Relaxed surfaces of BaHfAl2O6 (P-1)

Miller indices refer to the conventional cell with roughly a = 5.7 Å, b = 5.7 Å, c = 9.9 Å, alpha = 101.1°, beta = 84.4°, gamma = 120.0°. A slab's termination, or an adsorbate's site, needn't be the most stable one. Unless it was free, the lattice is the bulk crystal's, which may come from another functional.

A (001) slab with F added as an adsorbate (4 Al, 2 Ba, 1 F, 2 Hf and 12 O atoms, net moment 1 μB), relaxed in r2SCAN with the first 11 atoms held:
21
Lattice="5.6596 0 0 -2.8258 4.9076 0 0 0 23.6191" pbc="T T F"
Ba 1.834 3.309 6.79
O 3.286 0.806 7.002
O 0.455 0.904 7.001
O -1.09 3.309 7.191
Al 1.843 0.072 7.683
Al 4.674 1.639 7.683
O 1.282 3.313 9.316
O 1.923 0.362 9.413
O 4.754 1.355 9.414
Hf 0.812 1.747 10.558
Hf 0.814 4.878 10.561
O 5.359 0.382 11.704
O 2.529 1.336 11.704
O 0.378 3.313 11.816
Al 5.466 0.153 13.425
Al 2.637 1.564 13.425
O 2.858 3.312 13.635
O 4.01 0.773 14.142
O 1.18 0.944 14.143
Ba -0.12 3.314 14.669
F 2.47 3.314 15.675

A (001) slab with F added as an adsorbate (4 Al, 2 Ba, 1 F, 2 Hf and 12 O atoms, net moment 1 μB), relaxed in r2SCAN with the first 11 atoms held:
21
Lattice="5.6596 0 0 -2.8258 4.9076 0 0 0 23.6191" pbc="T T F"
Ba 1.834 3.309 6.79
O 3.286 0.806 7.002
O 0.455 0.904 7.001
O -1.09 3.309 7.191
Al 1.843 0.072 7.683
Al 4.674 1.639 7.683
O 1.282 3.313 9.316
O 1.923 0.362 9.413
O 4.754 1.355 9.414
Hf 0.812 1.747 10.558
Hf 0.814 4.878 10.561
O 2.522 1.348 11.646
O 5.286 0.516 11.832
O 0.408 3.327 11.794
O 3.087 3.701 13.186
Al 2.655 1.98 13.256
Al -0.169 0.451 13.733
O 3.979 1.256 14.113
O 1.199 1.501 14.083
Ba -0.183 3.719 14.529
F 2.672 4.468 15.357

A (001) slab with F added as an adsorbate (4 Al, 2 Ba, 1 F, 2 Hf and 12 O atoms, net moment 1 μB), relaxed in r2SCAN with the first 11 atoms held:
21
Lattice="5.6596 0 0 -2.8258 4.9076 0 0 0 23.6191" pbc="T T F"
Ba 1.834 3.309 6.79
O 3.286 0.806 7.002
O 0.455 0.904 7.001
O -1.09 3.309 7.191
Al 1.843 0.072 7.683
Al 4.674 1.639 7.683
O 1.282 3.313 9.316
O 1.923 0.362 9.413
O 4.754 1.355 9.414
Hf 0.812 1.747 10.558
Hf 0.814 4.878 10.561
O 5.355 0.386 11.706
O 2.526 1.334 11.705
O 0.382 3.313 11.817
Al 5.464 0.157 13.427
Al 2.634 1.564 13.425
O 2.867 3.314 13.625
O 3.993 0.744 14.146
O 1.164 0.977 14.145
Ba -0.182 3.315 14.68
F 2.982 3.306 15.699

A (001) slab (4 Al, 2 Ba, 2 Hf and 12 O atoms), relaxed in r2SCAN with the first 11 atoms held:
20
Lattice="5.6596 0 0 -2.8258 4.9076 0 0 0 23.6191" pbc="T T F"
Ba 1.834 3.309 6.79
O 3.286 0.806 7.002
O 0.455 0.904 7.001
O -1.09 3.309 7.191
Al 1.843 0.072 7.683
Al 4.674 1.639 7.683
O 1.282 3.313 9.316
O 1.923 0.362 9.413
O 4.754 1.355 9.414
Hf 0.812 1.747 10.558
Hf 0.814 4.878 10.561
O 5.358 0.365 11.705
O 2.528 1.353 11.705
O 0.347 3.313 11.803
Al 5.438 0.076 13.434
Al 2.609 1.643 13.434
O 2.72 3.313 13.923
O 3.996 0.81 14.116
O 1.167 0.909 14.115
Ba -0.211 3.313 14.327
